Relaxed surfaces of ZnIn2SnP4 (I-42m)

Miller indices refer to the conventional cell with roughly a = 5.8 Å, c = 11.6 Å. A slab's termination, or an adsorbate's site, needn't be the most stable one. Unless it was free, the lattice is the bulk crystal's, which may come from another functional.

A (110) slab (6 In, 12 P, 3 Sn and 3 Zn atoms), relaxed in r2SCAN with the first 8 atoms held:
24
Lattice="7.0893 0 0 -2.383 6.6768 0 0 0 24.6317" pbc="T T F"
In 3.545 0 11.335
P 3.479 2.545 11.254
In -1.191 3.338 11.335
P -1.257 5.883 11.416
Zn 0 0 13.377
P 0.004 2.397 13.377
Sn 2.353 3.338 13.377
P 2.45 5.867 13.377
P 3.309 2.664 7.034
P -1.358 5.955 7.107
In 3.276 0.286 7.668
In 5.538 3.495 7.668
Zn 2.427 3.286 9.185
Sn 7.076 0.01 9.281
P 0.128 2.536 9.28
P 2.361 5.704 9.28
P -1.212 5.851 15.318
P 3.496 2.533 15.477
In -1.164 3.309 15.495
In 1.198 6.661 15.495
Sn 6.782 0.217 17.035
Zn 2.043 3.557 17.008
P -0.01 2.585 17.681
P 2.268 5.817 17.681

A (102) slab (10 In, 20 P, 5 Sn and 5 Zn atoms), relaxed in r2SCAN:
40
Lattice="5.7762 0 0 0 16.3633 0 0 0 22.703" pbc="T T F"
P 1.444 4.033 7.045
P 1.467 12.179 6.967
P 1.291 0.028 7.126
P 1.357 8.261 7.088
In 2.592 14.277 7.645
In 2.616 6.192 7.691
Zn 2.549 10.234 7.65
Sn 2.626 1.966 7.757
In 0.16 12.269 9.139
P 4.376 10.233 9.155
In 0.094 4.088 9.275
Sn 0.106 8.215 9.254
P 4.514 14.41 9.291
Zn 0.157 16.329 9.29
P 4.527 1.924 9.351
P 4.407 6.157 9.434
P 1.581 8.121 11.341
In 2.986 10.265 11.276
P 1.47 16.334 11.308
In 2.986 2.02 11.426
P 1.581 4.165 11.362
Zn 2.955 6.143 11.351
P 1.47 12.314 11.395
Sn 3.033 14.324 11.351
P 4.407 6.128 13.269
Sn 0.106 4.07 13.449
In 0.094 8.197 13.428
P 4.527 10.362 13.352
Zn 0.157 12.319 13.413
P 4.514 14.239 13.412
P 4.376 2.053 13.548
In 0.16 0.016 13.564
Sn 2.626 10.32 14.946
In 2.616 6.093 15.011
Zn 2.549 2.051 15.053
In 2.592 14.372 15.058
P 1.357 4.025 15.615
P 1.291 12.257 15.577
P 1.467 0.106 15.736
P 1.444 8.252 15.658

A (103) slab (8 In, 16 P, 4 Sn and 4 Zn atoms), relaxed in r2SCAN with the first 12 atoms held:
32
Lattice="5.7762 0 0 -2.8881 10.4233 0 0 0 26.8737" pbc="T T F"
In 0 2.431 11.184
P 4.389 4.524 11.613
Zn 0 6.442 11.987
P -1.387 8.361 12.361
In 2.888 0.03 12.789
P 1.387 2.028 13.282
Sn 2.888 4.042 13.592
P 1.387 6.055 13.903
In 2.888 8.053 14.395
P 1.501 10.146 14.824
Zn 0 1.641 15.198
P 4.389 3.56 15.572
P 4.288 5.139 7.368
Sn -0.623 2.759 7.601
P -1.625 9.289 8.199
In -0.363 7.121 8.394
Zn 2.507 0.58 9.137
P 1.487 2.707 9.087
In 2.909 4.782 9.51
P 1.442 6.792 10.108
Sn 2.905 8.843 10.336
P 4.276 0.42 10.679
In 0.156 5.475 16.108
P -1.381 7.611 16.458
Sn 0.042 9.696 16.831
P 1.556 1.327 17.038
In 2.964 3.432 17.718
Zn 2.87 8.232 17.997
P 0.939 4.865 18.459
In -0.317 1.22 18.702
P 1.301 9.445 19.034
P -0.696 3.617 19.347

A (211) slab (10 In, 20 P, 5 Sn and 5 Zn atoms), relaxed in r2SCAN with the first 15 atoms held:
40
Lattice="7.0893 0 0 0.0298 10.816 0 0 0 26.6907" pbc="T T F"
P 2.48 2.298 11.258
In 3.574 8.502 11.582
P 1.156 9.207 11.957
Sn 2.383 4.64 12.213
P 0.034 5.512 12.568
In 1.191 0.778 12.843
P 5.862 1.543 13.068
Zn 0.03 7.731 13.473
P 4.863 8.481 13.779
In 5.928 3.869 14.104
P 3.509 4.573 14.478
Sn 4.736 0.006 14.734
P 2.387 0.878 15.089
In 3.574 6.96 15.364
P 1.156 7.725 15.589
P 2.213 4.029 7.355
Sn 4.181 2.667 7.783
P 1.026 10.768 7.86
In 3.468 10.731 8.203
P 7.095 6.967 8.449
Zn 2.043 5.884 8.771
In 1.132 2.291 8.986
P 5.89 3.117 9.533
Sn 0.169 9.161 9.622
P 4.911 10.104 10.115
In 6.002 5.565 10.251
P 3.531 6.181 10.559
Zn 4.753 1.555 10.994
Zn 2.441 3.075 16.103
P 0.162 3.855 16.371
In 1.255 9.996 16.746
P 5.836 10.797 17.048
Sn 0.194 6.255 17.319
In 5.478 2.488 17.548
P 4.928 7.031 17.576
Zn 4.334 9.236 18.045
P 3.235 3.009 18.4
In 3.288 5.479 18.663
P 2.227 9.229 19.003
P 1.504 7.156 19.388

A (101) slab (18 In, 36 P, 9 Sn and 9 Zn atoms), relaxed in r2SCAN with the first 36 atoms held:
72
Lattice="7.0893 0 0 -0.0298 15.8253 0 0 0 30.4757" pbc="T T F"
In 3.545 4.744 11.674
In 5.898 10.019 11.674
In 1.162 15.294 11.674
P 6.992 1.562 12.34
P 2.256 6.837 12.34
P 4.609 12.112 12.34
Zn 4.736 1.05 12.966
Zn 0 6.325 12.966
Zn 2.353 11.6 12.966
P 3.61 3.071 13.593
P 5.963 8.346 13.593
P 1.227 13.621 13.593
In 1.191 2.631 14.259
In 3.545 7.906 14.259
In 5.898 13.181 14.259
P -0.004 4.808 14.822
P 2.349 10.083 14.822
P 4.702 15.358 14.822
Sn 4.736 4.212 15.551
Sn 0 9.487 15.551
Sn 2.353 14.762 15.551
P 1.257 1.083 16.28
P 3.61 6.358 16.28
P 5.963 11.633 16.28
In 5.928 0.518 16.844
In 1.191 5.793 16.844
In 3.545 11.068 16.844
P 4.639 2.612 17.509
P 6.992 7.887 17.509
P 2.256 13.162 17.509
Zn 2.383 2.099 18.136
Zn 4.736 7.375 18.136
Zn 0 12.65 18.136
P 1.257 4.12 18.763
P 3.61 9.395 18.763
P 5.963 14.671 18.763
P 2.517 15.481 7.455
P 3.32 13.524 8.079
P 6.178 2.123 8.166
Zn 0.438 0.204 8.305
P 1.31 7.546 8.264
Zn 1.946 5.456 8.708
In 3.869 1.306 8.899
In 1.475 12.417 9.4
In 6.217 7.156 9.486
P 4.74 9.164 9.524
P 2.452 3.507 9.672
P 6.9 14.26 9.721
Sn -0.001 3.039 10.293
Sn 2.481 8.433 10.361
Sn 4.531 13.775 10.404
P 5.994 5.236 11.086
P 1.264 10.557 11.084
P 3.602 0.125 11.177
In 5.963 3.705 19.445
In 3.525 14.295 19.401
In 1.263 8.77 19.548
P 7.059 11.039 19.911
P 4.747 5.878 19.981
P 2.283 0.616 20.057
Sn 6.963 0.114 20.757
Sn 2.437 5.137 20.764
Sn 4.734 10.358 20.814
In 3.445 2.444 21.4
P 3.485 12.569 21.361
P 5.968 2.28 21.604
P 1.41 7.265 21.686
In 5.976 7.283 21.717
In 0.968 12.454 21.69
Zn 5.119 13.579 22.484
P 5.011 9.209 22.92
P 0.029 14.468 22.886
